Relaxed surfaces of Mg2Ge2As3P (C2)

Miller indices refer to the conventional cell with roughly a = 12.5 Å, b = 6.0 Å, c = 5.9 Å, beta = 117.8°. A slab's termination, or an adsorbate's site, needn't be the most stable one. Unless it was free, the lattice is the bulk crystal's, which may come from another functional.

A (30-1) slab with H added as an adsorbate (12 As, 8 Ge, 1 H, 8 Mg and 4 P atoms, net moment 1 μB), relaxed in RPBE with the first 16 atoms held:
33
Lattice="6.0365 0 0 0 16.511 0 0 0 20.6181" pbc="T T F"
As 4.417 12.572 5.541
As 4.196 16.462 5.736
P 4.745 8.208 5.83
As 4.526 3.898 5.879
Mg 3.275 6.256 6.417
Mg 3.35 10.227 6.407
Ge 3.24 14.323 6.537
Ge 3.198 1.99 6.618
Mg 5.96 16.29 7.822
Ge 5.712 8.145 7.924
Mg 5.828 12.31 7.858
Ge 5.875 4.085 7.972
As 1.309 2.031 8.116
As 1.213 6.132 8.092
As 1.282 10.091 8.075
P 1.523 14.29 8.137
P 4.588 3.863 9.995
As 4.282 8.053 10.02
As 4.394 16.146 9.987
Ge 2.807 10.077 10.053
As 4.219 12.141 10.055
Ge 2.82 14.22 10.171
Mg 2.947 1.843 10.301
Mg 2.82 5.787 10.267
Ge 0.297 3.782 11.59
Mg 0.3 7.658 11.628
Mg 0.219 12.226 11.714
Ge 5.938 16.173 11.929
P 1.406 9.96 11.972
As 1.565 14.373 12.31
As 1.208 1.712 12.418
As 1.489 5.564 12.603
H 2.404 10.007 12.995

A (30-1) slab with H added as an adsorbate (12 As, 8 Ge, 1 H, 8 Mg and 4 P atoms, net moment 1 μB), relaxed in RPBE with the first 16 atoms held:
33
Lattice="6.0365 0 0 0 16.511 0 0 0 20.6181" pbc="T T F"
As 4.417 12.572 5.541
As 4.196 16.462 5.736
P 4.745 8.208 5.83
As 4.526 3.898 5.879
Mg 3.275 6.256 6.417
Mg 3.35 10.227 6.407
Ge 3.24 14.323 6.537
Ge 3.198 1.99 6.618
Mg 5.96 16.29 7.822
Ge 5.712 8.145 7.924
Mg 5.828 12.31 7.858
Ge 5.875 4.085 7.972
As 1.309 2.031 8.116
As 1.213 6.132 8.092
As 1.282 10.091 8.075
P 1.523 14.29 8.137
P 4.591 3.845 9.99
As 4.285 8.069 10.017
As 4.192 12.135 10.047
As 4.422 16.123 9.983
Ge 2.761 10.07 10.115
Ge 2.819 14.217 10.177
Mg 2.959 1.814 10.314
Mg 2.841 5.775 10.268
Ge 0.299 3.736 11.584
Mg 0.325 7.634 11.621
Mg 0.226 12.149 11.684
Ge 5.929 16.123 11.949
P 1.389 9.917 11.982
As 1.559 14.316 12.292
As 1.226 1.682 12.418
As 1.501 5.512 12.58
H 5.035 15.974 13.222

A (30-1) slab with H added as an adsorbate (12 As, 8 Ge, 1 H, 8 Mg and 4 P atoms, net moment 1 μB), relaxed in RPBE with the first 16 atoms held:
33
Lattice="6.0365 0 0 0 16.511 0 0 0 20.6181" pbc="T T F"
As 4.417 12.572 5.541
As 4.196 16.462 5.736
P 4.745 8.208 5.83
As 4.526 3.898 5.879
Mg 3.275 6.256 6.417
Mg 3.35 10.227 6.407
Ge 3.24 14.323 6.537
Ge 3.198 1.99 6.618
Mg 5.96 16.29 7.822
Ge 5.712 8.145 7.924
Mg 5.828 12.31 7.858
Ge 5.875 4.085 7.972
As 1.309 2.031 8.116
As 1.213 6.132 8.092
As 1.282 10.091 8.075
P 1.523 14.29 8.137
P 4.544 3.848 9.978
As 4.292 8.128 10.032
As 4.249 12.084 10.03
As 4.34 16.18 10.01
Ge 2.875 14.131 10.135
Mg 2.908 5.852 10.181
Ge 2.698 10.084 10.181
Mg 2.887 1.903 10.304
Ge 0.189 16.197 11.526
Mg 0.288 12.005 11.702
Mg 0.207 8.24 11.779
Ge 5.792 3.69 11.957
As 1.115 5.733 12.183
As 1.554 14.319 12.24
P 1.785 10.075 12.313
As 1.173 1.676 12.44
H 1.794 5.477 13.527

A (30-1) slab with H added as an adsorbate (12 As, 8 Ge, 1 H, 8 Mg and 4 P atoms, net moment 1 μB), relaxed in RPBE with the first 16 atoms held:
33
Lattice="6.0365 0 0 0 16.511 0 0 0 20.6181" pbc="T T F"
As 4.417 12.572 5.541
As 4.196 16.462 5.736
P 4.745 8.208 5.83
As 4.526 3.898 5.879
Mg 3.275 6.256 6.417
Mg 3.35 10.227 6.407
Ge 3.24 14.323 6.537
Ge 3.198 1.99 6.618
Mg 5.96 16.29 7.822
Ge 5.712 8.145 7.924
Mg 5.828 12.31 7.858
Ge 5.875 4.085 7.972
As 1.309 2.031 8.116
As 1.213 6.132 8.092
As 1.282 10.091 8.075
P 1.523 14.29 8.137
P 4.566 3.854 10.01
As 4.263 8.083 10
As 4.274 12.086 10.029
As 4.348 16.142 9.986
Ge 2.863 14.119 10.149
Ge 2.743 10.094 10.161
Mg 2.915 1.858 10.311
Mg 2.802 5.842 10.268
Ge 0.39 3.619 11.406
Mg 0.349 8.223 11.48
Ge 0.153 16.114 11.562
Mg 0.304 11.947 11.707
P 1.821 10.007 12.287
As 1.548 14.253 12.257
H 0.016 6.322 12.362
As 1.179 1.581 12.471
As 1.339 5.524 12.647

A (30-1) slab (12 As, 8 Ge, 8 Mg and 4 P atoms), relaxed in RPBE with the first 16 atoms held:
32
Lattice="6.0365 0 0 0 16.511 0 0 0 20.6181" pbc="T T F"
As 4.417 12.572 5.541
As 4.196 16.462 5.736
P 4.745 8.208 5.83
As 4.526 3.898 5.879
Mg 3.275 6.256 6.417
Mg 3.35 10.227 6.407
Ge 3.24 14.323 6.537
Ge 3.198 1.99 6.618
Mg 5.96 16.29 7.822
Ge 5.712 8.145 7.924
Mg 5.828 12.31 7.858
Ge 5.875 4.085 7.972
As 1.309 2.031 8.116
As 1.213 6.132 8.092
As 1.282 10.091 8.075
P 1.523 14.29 8.137
P 4.545 3.886 9.979
As 4.302 8.098 10.042
As 4.232 12.062 10.034
As 4.325 16.158 9.999
Ge 2.856 14.106 10.14
Ge 2.694 10.044 10.194
Mg 2.937 1.896 10.302
Mg 2.823 5.872 10.251
Ge 0.171 16.198 11.501
Ge 0.224 3.854 11.578
Mg 0.341 7.949 11.701
Mg 0.27 11.938 11.704
As 1.515 14.303 12.235
P 1.724 9.973 12.283
As 1.166 1.718 12.394
As 1.409 5.603 12.567

A (101) slab with H added as an adsorbate (12 As, 8 Ge, 1 H, 8 Mg and 4 P atoms, net moment 1 μB), relaxed in RPBE with the first 16 atoms held:
33
Lattice="6.0365 0 0 0 16.3579 0 0 0 20.6723" pbc="T T F"
As 4.483 0.039 5.56
As 4.163 4.435 5.731
P 4.782 12.559 5.824
As 4.438 8.656 5.877
Mg 5.639 2.37 6.378
Mg 5.773 6.353 6.491
Ge 5.685 14.637 6.512
Ge 5.717 10.602 6.64
Mg 3.091 12.669 7.813
Ge 3.04 8.443 7.935
Mg 3.242 0.406 7.956
Ge 3.185 4.512 7.959
As 1.618 2.531 8.113
P 1.747 6.472 8.102
As 1.6 10.504 8.103
As 1.443 14.721 8.171
As 4.661 4.579 10.037
As 4.414 8.752 10.013
As 4.6 12.923 10.027
P 4.773 0.544 10.096
Ge 0.075 2.536 10.087
Mg 0.215 6.768 10.225
Ge 0.056 14.916 10.26
Mg 0.111 10.781 10.374
Ge 2.708 12.785 11.547
Ge 2.579 8.852 11.631
Mg 2.81 0.363 11.689
Mg 2.699 5.051 11.743
As 1.557 2.663 12.086
P 1.771 10.873 12.427
As 1.369 14.65 12.381
As 1.37 7.087 12.651
H 0.488 2.55 13.175

A (101) slab with H added as an adsorbate (12 As, 8 Ge, 1 H, 8 Mg and 4 P atoms, net moment 0.4 μB), relaxed in RPBE with the first 16 atoms held:
33
Lattice="6.0365 0 0 0 16.3579 0 0 0 20.6723" pbc="T T F"
As 4.483 0.039 5.56
As 4.163 4.435 5.731
P 4.782 12.559 5.824
As 4.438 8.656 5.877
Mg 5.639 2.37 6.378
Mg 5.773 6.353 6.491
Ge 5.685 14.637 6.512
Ge 5.717 10.602 6.64
Mg 3.091 12.669 7.813
Ge 3.04 8.443 7.935
Mg 3.242 0.406 7.956
Ge 3.185 4.512 7.959
As 1.618 2.531 8.113
P 1.747 6.472 8.102
As 1.6 10.504 8.103
As 1.443 14.721 8.171
As 4.639 4.504 10.043
As 4.442 8.714 9.996
P 4.772 0.507 10.077
As 4.525 12.914 10.051
Ge 0.152 2.488 10.19
Mg 0.207 6.668 10.225
Ge 0.045 14.864 10.266
Mg 0.063 10.81 10.366
Ge 2.621 8.818 11.649
Mg 2.765 0.651 11.687
Mg 2.643 4.643 11.77
Ge 2.976 12.843 11.986
As 1.393 14.744 12.328
As 1.11 2.591 12.425
P 1.701 10.817 12.363
As 1.47 6.968 12.581
H 3.861 12.962 13.265

A (101) slab with H added as an adsorbate (12 As, 8 Ge, 1 H, 8 Mg and 4 P atoms, net moment 1 μB), relaxed in RPBE with the first 16 atoms held:
33
Lattice="6.0365 0 0 0 16.3579 0 0 0 20.6723" pbc="T T F"
As 4.483 0.039 5.56
As 4.163 4.435 5.731
P 4.782 12.559 5.824
As 4.438 8.656 5.877
Mg 5.639 2.37 6.378
Mg 5.773 6.353 6.491
Ge 5.685 14.637 6.512
Ge 5.717 10.602 6.64
Mg 3.091 12.669 7.813
Ge 3.04 8.443 7.935
Mg 3.242 0.406 7.956
Ge 3.185 4.512 7.959
As 1.618 2.531 8.113
P 1.747 6.472 8.102
As 1.6 10.504 8.103
As 1.443 14.721 8.171
As 4.683 4.564 10.03
As 4.409 8.747 10.009
P 4.778 0.518 10.104
Ge 0.101 2.509 10.111
As 4.535 12.925 10.055
Mg 0.201 6.762 10.211
Ge 0.045 14.86 10.259
Mg 0.074 10.823 10.36
H 2.732 2.756 11.329
Ge 2.578 8.853 11.649
Mg 2.77 0.35 11.677
Mg 2.675 5.027 11.694
Ge 2.949 12.816 11.96
As 1.455 2.636 12.236
P 1.719 10.852 12.38
As 1.339 14.653 12.379
As 1.371 7.065 12.625

A (101) slab (12 As, 8 Ge, 8 Mg and 4 P atoms), relaxed in RPBE with the first 16 atoms held:
32
Lattice="6.0365 0 0 0 16.3579 0 0 0 20.6723" pbc="T T F"
As 4.483 0.039 5.56
As 4.163 4.435 5.731
P 4.782 12.559 5.824
As 4.438 8.656 5.877
Mg 5.639 2.37 6.378
Mg 5.773 6.353 6.491
Ge 5.685 14.637 6.512
Ge 5.717 10.602 6.64
Mg 3.091 12.669 7.813
Ge 3.04 8.443 7.935
Mg 3.242 0.406 7.956
Ge 3.185 4.512 7.959
As 1.618 2.531 8.113
P 1.747 6.472 8.102
As 1.6 10.504 8.103
As 1.443 14.721 8.171
As 4.457 8.697 9.997
P 4.769 0.567 10.077
As 4.638 4.503 10.054
As 4.627 12.907 10.063
Ge 0.176 2.528 10.212
Mg 0.207 6.644 10.2
Ge 0.027 14.962 10.233
Mg 0.075 10.742 10.362
Ge 2.713 12.803 11.524
Mg 2.75 0.686 11.692
Ge 2.669 8.78 11.651
Mg 2.612 4.692 11.782
As 1.409 14.725 12.291
As 1.15 2.616 12.438
P 1.779 10.856 12.357
As 1.443 7.033 12.591
